Relaxed structures: Pnma TiSi(110) on Ibam Ba2ZnBi2(010)

3 cells of TiSi(110) on 2 of Ba2ZnBi2(010), with [1-10] along [001]; the film is strained by −2.4% and −4.7% in the plane and +1.7% along its normal. The learned potential PET-MAD placed the film on the substrate, for up to three pairs of terminations. DFT then relaxed up to 6 Å on each side of the interface, with the rest of the substrate held and the rest of the film rigid, and the same atoms of each slab alone.

The interface (32 Ba, 32 Bi, 48 Si, 48 Ti and 16 Zn atoms), relaxed in r2SCAN+rVV10:
176
Lattice="7.094 0 0 0 14.6077 0 0 0 53.76" pbc="T T F"
Ba 0.004 1.566 7.049
Ba 3.545 5.75 7.046
Ba 0.004 8.87 7.049
Ba 3.545 13.054 7.046
Bi 3.55 2.147 7.302
Bi 7.093 5.175 7.303
Bi 3.55 9.451 7.302
Bi 7.093 12.478 7.303
Zn 1.774 3.661 8.959
Zn 5.32 3.657 8.957
Zn 1.774 10.964 8.959
Zn 5.32 10.961 8.957
Bi 0.003 2.123 10.555
Bi 3.547 5.183 10.555
Bi 0.003 9.427 10.555
Bi 3.547 12.487 10.555
Ba 3.547 1.513 10.91
Ba 0 5.791 10.91
Ba 3.547 8.817 10.91
Ba 0 13.095 10.91
Ba 0 2.139 14.208
Ba 3.547 5.165 14.208
Ba 0 9.443 14.208
Ba 3.547 12.469 14.208
Bi 3.547 1.528 14.533
Bi 0 5.776 14.533
Bi 3.547 8.831 14.533
Bi 0 13.08 14.533
Zn 1.774 0 16.156
Zn 5.321 0 16.156
Zn 1.774 7.304 16.156
Zn 5.321 7.304 16.156
Bi 0 1.528 17.779
Bi 3.547 5.776 17.779
Bi 0 8.831 17.779
Bi 3.547 13.08 17.779
Ba 3.547 2.139 18.104
Ba 0 5.165 18.104
Ba 3.547 9.443 18.104
Ba 0 12.469 18.104
Ba 0 1.513 21.401
Ba 3.547 5.791 21.401
Ba 0 8.817 21.401
Ba 3.547 13.095 21.401
Bi 3.547 2.124 21.726
Bi 0 5.179 21.726
Bi 3.547 9.428 21.726
Bi 0 12.483 21.726
Zn 1.774 3.652 23.349
Zn 5.321 3.652 23.349
Zn 1.774 10.956 23.349
Zn 5.321 10.956 23.349
Bi 0 2.124 24.972
Bi 3.547 5.179 24.972
Bi 0 9.428 24.972
Bi 3.547 12.483 24.972
Ba 3.547 1.513 25.297
Ba 0 5.791 25.297
Ba 3.547 8.817 25.297
Ba 0 13.095 25.297
Ba 3.573 5.237 28.521
Ba 0.008 9.534 28.522
Ba 7.074 2.144 28.649
Ba 3.562 12.565 28.667
Bi 3.521 8.873 28.817
Bi 3.536 1.542 28.943
Bi 0.025 5.751 28.911
Bi 0.012 13.113 28.97
Zn 5.435 7.401 30.442
Zn 1.699 7.337 30.451
Zn 1.729 0.044 30.673
Zn 5.389 0.068 30.69
Bi 3.675 5.876 31.957
Bi 6.994 8.99 32.143
Ba 3.452 9.409 32.224
Ba 3.272 2.484 32.285
Bi 3.681 13.285 32.425
Bi 6.941 1.553 32.534
Ba 0.278 12.489 32.617
Ba 0.108 5.376 32.691
Ti 4.743 0.692 34.702
Ti 4.424 5.647 34.754
Si 5.436 7.989 34.917
Ti 4.735 10.46 34.949
Si 5.34 3.287 34.956
Si 5.485 12.928 35.108
Si 2.3 0.887 35.237
Si 2.23 10.6 35.18
Si 2.085 5.752 35.26
Ti 2.996 12.954 35.77
Ti 2.932 3.25 35.901
Ti 2.97 8.101 35.851
Ti 0.184 1.965 36.22
Ti 0.142 6.836 36.374
Ti 0.231 11.702 36.377
Si 0.836 14.097 36.433
Si 0.825 9.216 36.476
Si 0.796 4.341 36.565
Si 4.905 1.931 36.921
Si 4.871 6.774 36.961
Si 4.931 11.678 37.042
Ti 5.595 9.253 37.348
Ti 5.563 4.4 37.392
Ti 5.605 14.167 37.394
Ti 2.872 0.802 37.846
Ti 2.831 5.644 37.846
Ti 2.862 10.524 37.821
Si 3.55 3.281 38.323
Si 3.543 8.155 38.311
Si 3.542 13.041 38.289
Si 0.5 0.826 38.52
Si 0.476 5.676 38.574
Si 0.497 10.537 38.565
Ti 1.17 12.959 38.947
Ti 1.173 3.204 38.989
Ti 1.166 8.073 38.974
Ti 5.537 1.941 39.431
Ti 5.523 6.802 39.455
Ti 5.537 11.689 39.48
Si 6.216 4.306 39.891
Si 6.211 9.18 39.878
Si 6.229 14.063 39.879
Si 3.151 1.875 40.176
Si 3.141 6.749 40.169
Si 3.14 11.623 40.159
Ti 3.834 4.378 40.602
Ti 3.834 9.248 40.602
Ti 3.834 14.117 40.602
Ti 1.094 0.778 41.074
Ti 1.094 5.647 41.074
Ti 1.094 10.517 41.074
Si 1.805 3.279 41.508
Si 1.805 8.148 41.508
Si 1.805 13.018 41.508
Si 5.811 0.845 41.763
Si 5.811 5.714 41.763
Si 5.811 10.583 41.763
Ti 6.508 3.212 42.179
Ti 6.508 8.081 42.179
Ti 6.508 12.95 42.179
Ti 3.781 1.946 42.689
Ti 3.781 6.816 42.689
Ti 3.781 11.685 42.689
Si 4.462 4.346 43.093
Si 4.462 9.215 43.093
Si 4.462 14.085 43.093
Si 1.419 1.863 43.346
Si 1.419 6.732 43.346
Si 1.419 11.601 43.346
Ti 2.115 4.376 43.83
Ti 2.115 9.246 43.83
Ti 2.115 14.115 43.83
Ti 6.472 0.751 44.241
Ti 6.472 5.621 44.241
Ti 6.472 10.49 44.241
Si 0.058 3.231 44.653
Si 0.058 8.1 44.653
Si 0.058 12.97 44.653
Si 4.164 0.799 45.165
Si 4.164 5.668 45.165
Si 4.164 10.537 45.165
Ti 4.781 3.193 45.301
Ti 4.781 8.063 45.301
Ti 4.781 12.932 45.301
Ti 2.036 1.95 45.789
Ti 2.036 6.819 45.789
Ti 2.036 11.689 45.789
Si 2.795 4.315 46.484
Si 2.795 9.184 46.484
Si 2.795 14.054 46.484
Si 6.673 1.993 46.645
Si 6.673 6.862 46.645
Si 6.673 11.732 46.645
Ti 0.349 4.442 46.771
Ti 0.349 9.311 46.771
Ti 0.349 14.181 46.771

The strained slab of Pnma TiSi(110) alone (48 Si and 48 Ti atoms), relaxed in r2SCAN+rVV10:
96
Lattice="7.094 0 0 0 14.6077 0 0 0 25.6" pbc="T T F"
Ti 4.656 0.752 6.845
Ti 4.656 5.621 6.845
Ti 4.656 10.49 6.845
Si 5.421 3.189 6.956
Si 5.421 8.059 6.956
Si 5.421 12.928 6.956
Si 2.22 0.904 7.144
Si 2.22 5.773 7.144
Si 2.22 10.643 7.144
Ti 2.983 3.247 7.817
Ti 2.983 8.116 7.817
Ti 2.983 12.985 7.817
Ti 0.215 2.008 8.289
Ti 0.215 6.877 8.289
Ti 0.215 11.746 8.289
Si 0.854 4.396 8.457
Si 0.854 9.266 8.457
Si 0.854 14.135 8.457
Si 4.94 1.967 8.964
Si 4.94 6.837 8.964
Si 4.94 11.706 8.964
Ti 5.613 4.444 9.34
Ti 5.613 9.313 9.34
Ti 5.613 14.182 9.34
Ti 2.891 0.821 9.802
Ti 2.891 5.69 9.802
Ti 2.891 10.559 9.802
Si 3.574 3.325 10.28
Si 3.574 8.194 10.28
Si 3.574 13.063 10.28
Si 0.526 0.844 10.52
Si 0.526 5.713 10.52
Si 0.526 10.583 10.52
Ti 1.201 3.24 10.939
Ti 1.201 8.11 10.94
Ti 1.201 12.979 10.94
Ti 5.569 1.977 11.429
Ti 5.569 6.846 11.429
Ti 5.569 11.715 11.429
Si 6.253 4.348 11.848
Si 6.253 9.217 11.848
Si 6.253 14.086 11.848
Si 3.179 1.911 12.137
Si 3.179 6.78 12.137
Si 3.179 11.65 12.137
Ti 3.87 4.411 12.569
Ti 3.87 9.28 12.569
Ti 3.87 14.15 12.569
Ti 1.13 0.811 13.042
Ti 1.13 5.68 13.042
Ti 1.13 10.549 13.042
Si 1.841 3.312 13.476
Si 1.841 8.181 13.476
Si 1.841 13.05 13.476
Si 5.848 0.877 13.731
Si 5.848 5.747 13.731
Si 5.848 10.616 13.731
Ti 6.545 3.244 14.146
Ti 6.545 8.114 14.146
Ti 6.545 12.983 14.146
Ti 3.818 1.979 14.657
Ti 3.818 6.848 14.657
Ti 3.818 11.717 14.657
Si 4.498 4.379 15.06
Si 4.498 9.248 15.06
Si 4.498 14.117 15.06
Si 1.455 1.895 15.313
Si 1.455 6.765 15.313
Si 1.455 11.634 15.313
Ti 2.152 4.409 15.797
Ti 2.152 9.278 15.797
Ti 2.152 14.148 15.797
Ti 6.508 0.784 16.209
Ti 6.508 5.654 16.209
Ti 6.508 10.523 16.209
Si 0.095 3.264 16.621
Si 0.095 8.133 16.621
Si 0.095 13.002 16.621
Si 4.201 0.832 17.133
Si 4.201 5.701 17.133
Si 4.201 10.57 17.133
Ti 4.818 3.226 17.269
Ti 4.818 8.095 17.269
Ti 4.818 12.965 17.269
Ti 2.072 1.983 17.757
Ti 2.072 6.852 17.757
Ti 2.072 11.722 17.757
Si 2.831 4.348 18.451
Si 2.831 9.217 18.451
Si 2.831 14.086 18.451
Si 6.709 2.026 18.613
Si 6.709 6.895 18.613
Si 6.709 11.765 18.613
Ti 0.386 4.475 18.739
Ti 0.386 9.344 18.739
Ti 0.386 14.213 18.739

The interface (32 Ba, 32 Bi, 48 Si, 48 Ti and 16 Zn atoms), relaxed in r2SCAN+rVV10:
176
Lattice="7.094 0 0 0 14.6077 0 0 0 53.76" pbc="T T F"
Ba 0.004 1.566 6.862
Ba 3.545 5.75 6.86
Ba 0.004 8.87 6.862
Ba 3.545 13.054 6.86
Bi 3.55 2.147 7.115
Bi 7.093 5.175 7.116
Bi 3.55 9.451 7.115
Bi 7.093 12.478 7.116
Zn 1.774 3.661 8.773
Zn 5.32 3.657 8.77
Zn 1.774 10.964 8.773
Zn 5.32 10.961 8.77
Bi 0.003 2.123 10.368
Bi 3.547 5.183 10.368
Bi 0.003 9.427 10.368
Bi 3.547 12.487 10.368
Ba 3.547 1.513 10.723
Ba 0 5.791 10.723
Ba 3.547 8.817 10.723
Ba 0 13.095 10.723
Ba 0 2.139 14.021
Ba 3.547 5.165 14.021
Ba 0 9.443 14.021
Ba 3.547 12.469 14.021
Bi 3.547 1.528 14.346
Bi 0 5.776 14.346
Bi 3.547 8.831 14.346
Bi 0 13.08 14.346
Zn 1.774 0 15.969
Zn 5.321 0 15.969
Zn 1.774 7.304 15.969
Zn 5.321 7.304 15.969
Bi 0 1.528 17.592
Bi 3.547 5.776 17.592
Bi 0 8.831 17.592
Bi 3.547 13.08 17.592
Ba 3.547 2.139 17.917
Ba 0 5.165 17.917
Ba 3.547 9.443 17.917
Ba 0 12.469 17.917
Ba 0 1.513 21.215
Ba 3.547 5.791 21.215
Ba 0 8.817 21.215
Ba 3.547 13.095 21.215
Bi 3.547 2.124 21.54
Bi 0 5.179 21.54
Bi 3.547 9.428 21.54
Bi 0 12.483 21.54
Zn 1.774 3.652 23.163
Zn 5.321 3.652 23.163
Zn 1.774 10.956 23.163
Zn 5.321 10.956 23.163
Bi 0 2.124 24.786
Bi 3.547 5.179 24.786
Bi 0 9.428 24.786
Bi 3.547 12.483 24.786
Ba 3.547 1.513 25.11
Ba 0 5.791 25.11
Ba 3.547 8.817 25.11
Ba 0 13.095 25.11
Ba 0.087 2.106 28.358
Ba 3.449 5.164 28.44
Ba 7.01 9.391 28.404
Ba 3.579 12.497 28.386
Bi 6.987 5.808 28.648
Bi 3.399 8.879 28.699
Bi 0.052 13.107 28.662
Bi 3.67 1.589 28.833
Zn 5.094 7.314 30.328
Zn 1.942 0.001 30.392
Zn 1.714 7.253 30.406
Zn 5.383 14.591 30.378
Bi 0.275 1.596 31.959
Ba 6.778 5.133 32.025
Ba 7.083 12.228 32.013
Bi 6.972 8.655 32.122
Bi 3.552 13.058 32.119
Bi 3.331 5.877 32.191
Ba 3.627 9.533 32.246
Ba 3.869 1.919 32.674
Si 0.96 0.008 34.212
Si 1.39 9.857 34.36
Si 1.498 4.836 34.465
Ti 1.744 7.359 34.716
Ti 1.517 2.46 34.892
Ti 1.744 12.318 34.882
Ti 6.158 8.62 35.181
Ti 6.116 3.77 35.429
Si 6.724 11.103 35.441
Ti 6.033 13.471 35.367
Si 6.538 1.343 35.49
Si 6.767 6.22 35.486
Si 3.601 3.832 35.676
Si 3.706 8.759 35.72
Si 3.672 13.64 35.852
Ti 4.397 6.241 36.363
Ti 4.4 11.147 36.398
Ti 4.323 1.389 36.474
Ti 1.614 0.137 36.777
Ti 1.667 5.038 36.943
Ti 1.672 9.895 36.887
Si 2.38 7.417 37.205
Si 2.317 2.521 37.268
Si 2.374 12.258 37.281
Si 6.358 9.797 37.48
Si 6.343 0.067 37.55
Si 6.372 4.973 37.554
Ti 7.033 2.558 37.932
Ti 7.075 7.43 37.916
Ti 7.06 12.276 37.91
Ti 4.303 3.84 38.359
Ti 4.312 8.706 38.389
Ti 4.306 13.56 38.438
Si 5.001 1.459 38.894
Si 5.005 6.339 38.861
Si 5.019 11.181 38.869
Si 1.927 8.751 39.136
Si 1.906 13.633 39.127
Si 1.925 3.874 39.157
Ti 2.621 6.257 39.549
Ti 2.614 1.38 39.561
Ti 2.623 11.126 39.564
Ti 6.956 0.111 40.038
Ti 6.956 4.98 40.038
Ti 6.956 9.849 40.038
Si 0.566 2.479 40.469
Si 0.566 7.348 40.469
Si 0.566 12.218 40.469
Si 4.593 0.037 40.744
Si 4.593 4.906 40.744
Si 4.593 9.775 40.744
Ti 5.305 2.538 41.176
Ti 5.305 7.407 41.176
Ti 5.305 12.277 41.176
Ti 2.547 3.81 41.629
Ti 2.547 8.68 41.629
Ti 2.547 13.549 41.629
Si 3.25 1.445 42.057
Si 3.25 6.314 42.057
Si 3.25 11.183 42.057
Si 0.175 3.888 42.326
Si 0.175 8.757 42.326
Si 0.175 13.626 42.326
Ti 0.88 1.381 42.794
Ti 0.88 6.251 42.794
Ti 0.88 11.12 42.794
Ti 5.231 0.115 43.262
Ti 5.231 4.984 43.262
Ti 5.231 9.853 43.262
Si 5.929 2.513 43.65
Si 5.929 7.382 43.65
Si 5.929 12.251 43.65
Si 2.849 0.063 43.929
Si 2.849 4.933 43.929
Si 2.849 9.802 43.929
Ti 3.563 2.554 44.349
Ti 3.563 7.423 44.349
Ti 3.563 12.292 44.349
Ti 0.836 3.798 44.775
Ti 0.836 8.667 44.775
Ti 0.836 13.536 44.775
Si 1.547 1.411 45.415
Si 1.547 6.28 45.415
Si 1.547 11.149 45.415
Si 5.638 3.776 45.738
Si 5.638 8.645 45.738
Si 5.638 13.514 45.738
Ti 6.212 1.317 45.827
Ti 6.212 6.187 45.827
Ti 6.212 11.056 45.827
Ti 3.554 0.076 46.325
Ti 3.554 4.945 46.325
Ti 3.554 9.815 46.325
Si 4.093 2.504 46.95
Si 4.093 7.373 46.95
Si 4.093 12.242 46.95

The strained slab of Pnma TiSi(110) alone (48 Si and 48 Ti atoms), relaxed in r2SCAN+rVV10:
96
Lattice="7.094 0 0 0 14.6077 0 0 0 25.92" pbc="T T F"
Si 1.115 0.064 6.604
Si 1.115 4.934 6.604
Si 1.114 9.803 6.604
Ti 1.68 2.516 7.217
Ti 1.68 7.386 7.217
Ti 1.68 12.255 7.217
Ti 6.098 3.768 7.701
Ti 6.098 8.637 7.701
Ti 6.098 13.506 7.701
Si 6.666 1.368 7.786
Si 6.666 6.237 7.786
Si 6.665 11.106 7.785
Si 3.676 3.89 8.136
Si 3.676 8.759 8.136
Si 3.676 13.628 8.136
Ti 4.386 1.406 8.768
Ti 4.386 6.275 8.768
Ti 4.386 11.144 8.768
Ti 1.649 0.154 9.18
Ti 1.65 5.024 9.18
Ti 1.649 9.893 9.18
Si 2.367 2.529 9.613
Si 2.367 7.398 9.613
Si 2.367 12.267 9.613
Si 6.37 0.095 9.886
Si 6.37 4.964 9.886
Si 6.37 9.833 9.886
Ti 7.071 2.563 10.274
Ti 7.07 7.432 10.274
Ti 7.07 12.302 10.274
Ti 4.325 3.837 10.758
Ti 4.325 8.707 10.758
Ti 4.325 13.576 10.758
Si 5.028 1.467 11.234
Si 5.028 6.336 11.234
Si 5.028 11.205 11.234
Si 1.934 3.901 11.482
Si 1.934 8.771 11.482
Si 1.934 13.64 11.482
Ti 2.64 1.398 11.908
Ti 2.64 6.267 11.908
Ti 2.64 11.137 11.908
Ti 6.976 0.122 12.391
Ti 6.976 4.992 12.391
Ti 6.976 9.861 12.391
Si 0.586 2.491 12.823
Si 0.586 7.36 12.823
Si 0.586 12.229 12.823
Si 4.613 0.048 13.097
Si 4.613 4.918 13.097
Si 4.613 9.787 13.097
Ti 5.325 2.55 13.529
Ti 5.325 7.419 13.529
Ti 5.325 12.288 13.529
Ti 2.567 3.822 13.982
Ti 2.567 8.691 13.982
Ti 2.567 13.561 13.982
Si 3.27 1.456 14.41
Si 3.27 6.326 14.41
Si 3.27 11.195 14.41
Si 0.196 3.9 14.68
Si 0.196 8.769 14.68
Si 0.196 13.638 14.68
Ti 0.9 1.393 15.147
Ti 0.9 6.262 15.147
Ti 0.9 11.132 15.147
Ti 5.252 0.127 15.615
Ti 5.252 4.996 15.615
Ti 5.252 9.865 15.615
Si 5.949 2.525 16.003
Si 5.949 7.394 16.003
Si 5.949 12.263 16.003
Si 2.869 0.075 16.282
Si 2.869 4.944 16.282
Si 2.869 9.813 16.282
Ti 3.583 2.565 16.702
Ti 3.583 7.434 16.702
Ti 3.583 12.304 16.702
Ti 0.856 3.81 17.128
Ti 0.856 8.679 17.128
Ti 0.856 13.548 17.128
Si 1.567 1.423 17.768
Si 1.567 6.292 17.768
Si 1.567 11.161 17.768
Si 5.659 3.787 18.091
Si 5.659 8.656 18.091
Si 5.659 13.526 18.091
Ti 6.232 1.329 18.18
Ti 6.232 6.198 18.18
Ti 6.232 11.068 18.18
Ti 3.575 0.088 18.678
Ti 3.575 4.957 18.678
Ti 3.575 9.826 18.678
Si 4.113 2.515 19.303
Si 4.113 7.385 19.303
Si 4.113 12.254 19.303
